Relaxed point defects in Na2GeO3 (P31)

Each is one defect in a periodic cell, named by the atoms that it adds and removes. Nearby atoms may have rearranged, and its site needn't be the most stable one. Unless it was free, the lattice is the bulk crystal's, which may come from another functional.

One interstitial He atom (Ge3HeNa6O9), relaxed in r2SCAN with the lattice free:
19
Lattice="3.07 5.3444 -0.4467 0.3749 -10.9073 0.0433 -1.9563 -5.3186 -7.1477" pbc="T T T"
Na -1.042 -8.423 -6.787
O -0.731 -11.549 -5.473
O -1.395 -5.192 -5.537
Ge 0.508 -10.449 -5.014
O 0.281 -8.73 -4.999
Na -0.735 -2.841 -5.037
Na 0.398 -6.468 -4.651
O 0.642 0.201 -3.337
O 0.599 -2.787 -3.245
He 2.033 -6.902 -3.097
Na -0.23 -8.902 -2.631
Ge 1.219 -1.326 -2.589
O -0.126 -6.595 -2.267
Na -0.066 -4.36 -1.872
O 2.271 -4.532 -0.958
O 0.72 -1.091 -0.86
Na 1.43 -6.829 -0.617
O 1.7 1.733 -0.461
Ge 0.451 0.566 -0.16
